Relaxed surfaces of CuBHg2Se4 (I-42m)

Miller indices refer to the conventional cell with roughly a = 5.5 Å, c = 11.8 Å. A slab's termination, or an adsorbate's site, needn't be the most stable one. Unless it was free, the lattice is the bulk crystal's, which may come from another functional.

A (102) slab (6 B, 6 Cu, 12 Hg and 24 Se atoms), relaxed in r2SCAN:
48
Lattice="5.5998 0 0 0 16.1138 0 0 0 24.8692" pbc="T T F"
Se 3.933 8.022 6.869
Se 3.866 15.821 7.229
Se 4.185 12.669 7.385
Se 4.604 4.278 7.613
Hg 3.165 10.29 7.768
Hg 3.191 2.155 7.923
Cu 3.099 6.106 7.947
B 3.088 14.171 8.019
Hg 5.24 8.061 9.104
Hg 0.136 0.171 9.19
Se 1.508 14.039 9.171
B 5.564 4.222 9.422
Se 1.199 5.9 9.375
Cu 5.471 12.028 9.404
Se 1.201 2.515 9.63
Se 1.402 10.194 9.774
Se 4.266 4.169 11.077
Se 3.855 11.98 11.258
B 2.661 10.251 11.446
Cu 2.81 2.191 11.462
Hg 2.768 6.372 11.503
Se 4.04 8.673 11.489
Se 4.365 0.329 11.641
Hg 2.771 14.376 11.659
Se 1.565 10.22 13.228
Hg 5.571 12.286 13.21
B 5.46 0.298 13.423
Se 1.24 1.876 13.38
Hg 5.568 4.177 13.366
Cu 0.01 8.358 13.407
Se 1.055 14.683 13.611
Se 1.466 6.38 13.793
Se 4.202 0.355 15.095
Se 4.001 8.034 15.239
B 2.764 6.327 15.448
Se 3.999 4.649 15.494
Cu 2.671 14.634 15.466
Hg 2.936 10.378 15.68
Se 4.308 12.624 15.698
Hg 2.44 2.487 15.765
Cu 0.299 4.442 16.923
Hg 0.391 8.394 16.946
B 0.288 12.491 16.85
Hg 0.365 0.259 17.102
Se 1.804 6.27 17.256
Se 1.385 13.994 17.484
Se 1.066 10.841 17.64
Se 1.133 2.527 18

A (101) slab (6 B, 6 Cu, 12 Hg and 24 Se atoms), relaxed in r2SCAN:
48
Lattice="5.5998 0 0 0 12.8678 0 0 0 29.2652" pbc="T T F"
Se 4.927 4.721 7.702
Se 1.774 11.045 7.862
Cu 5.535 12.333 8.164
Hg 2.936 3.677 8.64
Hg 0.185 9.162 8.806
Se 3.64 0.498 8.852
Se 1.264 6.814 8.889
B 0.008 5.298 9.541
B 2.709 11.657 9.608
Se 1.172 3.683 10.385
Se 3.969 10.156 10.37
Hg 5.502 1.312 10.52
Hg 2.688 7.85 10.861
Se 4.298 5.73 11.126
Se 1.463 12.133 11.23
Cu 2.821 3.971 12.191
Cu 5.576 10.456 12.247
Se 4.429 2.302 12.914
Se 1.51 8.738 13.075
Hg 2.812 0.263 13.297
Hg 5.578 6.543 13.3
Se 1.254 4.346 14.057
Se 3.989 10.821 14.061
B 5.59 2.767 14.598
B 2.79 9.224 14.667
Se 1.189 1.17 15.204
Se 4.054 7.645 15.209
Hg 2.779 5.449 15.965
Hg 0.012 11.729 15.969
Se 4.309 3.253 16.191
Se 1.629 9.689 16.351
Cu 2.776 1.535 17.018
Cu 0.021 8.021 17.075
Se 4.263 12.726 18.036
Se 1.498 6.261 18.139
Hg 5.488 4.141 18.404
Hg 2.702 10.679 18.745
Se 1.169 1.835 18.896
Se 3.972 8.308 18.881
B 5.509 0.334 19.657
B 2.808 6.693 19.724
Se 4.064 5.177 20.376
Se 0.84 11.493 20.413
Hg 2.985 2.83 20.459
Hg 0.136 8.314 20.625
Cu 2.735 12.526 21.101
Se 4.574 0.947 21.403
Se 2.127 7.271 21.563
